Relaxed structures from a DFT study of these cases:
- cleavage on the (100) plane of FeAl (Pm-3m)
- the (100) surface of FeAl (Pm-3m); cut between atomic planes 1.42 Å apart, with Fe outermost on one side and Al on the other

They can include metastable forms, forms that only their symmetry keeps from distorting, and reference structures, such as a clean host or a free molecule. Many lattices were held, and may come from another functional. Learned potentials proposed many of the starting structures, and made any amorphous part.

The crystal (FeAl), relaxed in r2SCAN with the lattice free:
{"group": "Pm-3m", "cell": {"a": 2.84}, "sites": [["Al", "1b", 0.5, 0.5, 0.5], ["Fe", "1a", 0, 0, 0]]}

A slab (6 Al and 6 Fe atoms), relaxed in r2SCAN with the first 4 atoms held:
12
Lattice="2.8399 0 0 0 2.8399 0 0 0 28.1" pbc="T T F"
Al 1.42 1.419 11.93
Fe 0.001 2.839 13.35
Al 1.42 1.419 14.77
Fe 0.001 2.839 16.19
Al 1.42 1.419 6.408
Fe 0.001 2.839 7.618
Al 1.42 1.419 9.09
Fe 0.001 2.839 10.513
Al 1.42 1.419 17.598
Fe 0.001 2.839 19.02
Al 1.42 1.419 20.411
Fe 0.001 2.839 21.804

The crystal (FeAl), relaxed in PBEsol with the lattice free:
{"group": "Pm-3m", "cell": {"a": 2.841}, "sites": [["Al", "1b", 0.5, 0.5, 0.5], ["Fe", "1a", 0, 0, 0]]}

The crystal (FeAl), relaxed in RPBE with the lattice free:
{"group": "Pm-3m", "cell": {"a": 2.89}, "sites": [["Al", "1b", 0.5, 0.5, 0.5], ["Fe", "1a", 0, 0, 0]]}

A slab (12 Al and 12 Fe atoms), relaxed in r2SCAN with the first 8 atoms held:
24
Lattice="2.8399 0 0 0 5.6798 0 0 0 28.1" pbc="T T F"
Al 1.42 1.42 11.93
Al 1.42 4.26 11.93
Fe 0 0 13.35
Fe 0 2.84 13.35
Al 1.42 1.42 14.77
Al 1.42 4.26 14.77
Fe 0 0 16.19
Fe 0 2.84 16.19
Al 1.42 1.42 6.409
Al 1.42 4.26 6.409
Fe 0 0 7.618
Fe 0 2.84 7.618
Al 1.42 1.42 9.091
Al 1.42 4.26 9.091
Fe 0 0 10.513
Fe 0 2.84 10.513
Al 1.42 1.42 17.596
Al 1.42 4.26 17.596
Fe 0 0 19.016
Fe 0 2.84 19.016
Al 1.42 1.42 20.405
Al 1.42 4.26 20.405
Fe 0 0 21.792
Fe 0 2.84 21.792

A slab (12 Al and 12 Fe atoms), relaxed in r2SCAN with the first 8 atoms held:
24
Lattice="2.8399 0 0 0 5.6798 0 0 0 28.1" pbc="T T F"
Al 1.42 1.42 11.93
Al 1.42 4.26 11.93
Fe 0 0 13.35
Fe 0 2.84 13.35
Al 1.42 1.42 14.77
Al 1.42 4.26 14.77
Fe 0 0 16.19
Fe 0 2.84 16.19
Al 1.42 1.419 6.404
Al 1.42 4.259 6.405
Fe 0 2.839 7.615
Fe 0 5.679 7.614
Al 1.42 1.419 9.088
Al 1.42 4.259 9.088
Fe 0 2.839 10.512
Fe 0 5.679 10.512
Al 1.42 1.415 17.573
Al 1.42 4.274 17.589
Fe 0 0.094 19.072
Fe 0 2.746 19.055
Al 1.42 4.257 20.286
Fe 1.42 1.562 20.511
Fe 0 2.948 21.708
Al 0 0.075 21.926

A slab (24 Al and 24 Fe atoms), relaxed in r2SCAN with the first 16 atoms held:
48
Lattice="5.6798 0 0 0 5.6798 0 0 0 28.1" pbc="T T F"
Al 1.42 1.42 11.93
Al 4.26 1.42 11.93
Al 1.42 4.26 11.93
Al 4.26 4.26 11.93
Fe 0 0 13.35
Fe 2.84 0 13.35
Fe 0 2.84 13.35
Fe 2.84 2.84 13.35
Al 1.42 1.42 14.77
Al 4.26 1.42 14.77
Al 1.42 4.26 14.77
Al 4.26 4.26 14.77
Fe 0 0 16.19
Fe 2.84 0 16.19
Fe 0 2.84 16.19
Fe 2.84 2.84 16.19
Al 1.42 1.42 6.404
Al 4.26 1.42 6.404
Al 1.42 4.26 6.404
Al 4.26 4.26 6.404
Fe 0 0 7.614
Fe 2.84 0 7.614
Fe 0 2.84 7.614
Fe 2.84 2.84 7.614
Al 1.42 1.42 9.086
Al 4.26 1.42 9.086
Al 1.42 4.26 9.086
Al 4.26 4.26 9.086
Fe 0 0 10.512
Fe 2.84 0 10.512
Fe 0 2.84 10.512
Fe 2.84 2.84 10.512
Al 1.42 1.42 17.598
Al 4.26 1.42 17.598
Al 1.42 4.26 17.598
Al 4.26 4.26 17.598
Fe 0 0 19.018
Fe 2.84 0 19.018
Fe 0 2.84 19.018
Fe 2.84 2.84 19.018
Al 1.42 1.42 20.41
Al 4.26 1.42 20.41
Al 1.42 4.26 20.41
Al 4.26 4.26 20.41
Fe 0 0 21.795
Fe 2.84 0 21.795
Fe 0 2.84 21.795
Fe 2.84 2.84 21.795

A slab (24 Al and 24 Fe atoms), relaxed in r2SCAN with the first 16 atoms held:
48
Lattice="5.6798 0 0 0 5.6798 0 0 0 28.1" pbc="T T F"
Al 1.42 1.42 11.93
Al 4.26 1.42 11.93
Al 1.42 4.26 11.93
Al 4.26 4.26 11.93
Fe 0 0 13.35
Fe 2.84 0 13.35
Fe 0 2.84 13.35
Fe 2.84 2.84 13.35
Al 1.42 1.42 14.77
Al 4.26 1.42 14.77
Al 1.42 4.26 14.77
Al 4.26 4.26 14.77
Fe 0 0 16.19
Fe 2.84 0 16.19
Fe 0 2.84 16.19
Fe 2.84 2.84 16.19
Al 1.42 1.42 6.4
Al 4.26 1.42 6.401
Al 1.42 4.26 6.401
Al 4.26 4.26 6.402
Fe 0.001 0 7.612
Fe 2.84 0 7.612
Fe 0.001 2.84 7.612
Fe 2.84 2.84 7.612
Al 1.42 1.42 9.084
Al 4.26 1.42 9.084
Al 1.42 4.26 9.084
Al 4.26 4.26 9.084
Fe 0.001 0 10.511
Fe 2.84 0 10.511
Fe 0.001 2.84 10.511
Fe 2.84 2.84 10.511
Al 1.42 1.42 17.562
Al 4.26 1.42 17.609
Al 1.42 4.26 17.609
Al 4.26 4.26 17.591
Fe 0.058 0.058 19.049
Fe 2.782 0.058 19.049
Fe 0.058 2.782 19.049
Fe 2.782 2.782 19.049
Al 4.26 4.26 20.132
Al 4.26 1.42 20.446
Al 1.42 4.26 20.446
Al 1.42 1.42 20.756
Fe 3.136 3.136 21.858
Fe 5.384 3.136 21.858
Fe 3.136 5.384 21.858
Fe 5.384 5.384 21.858
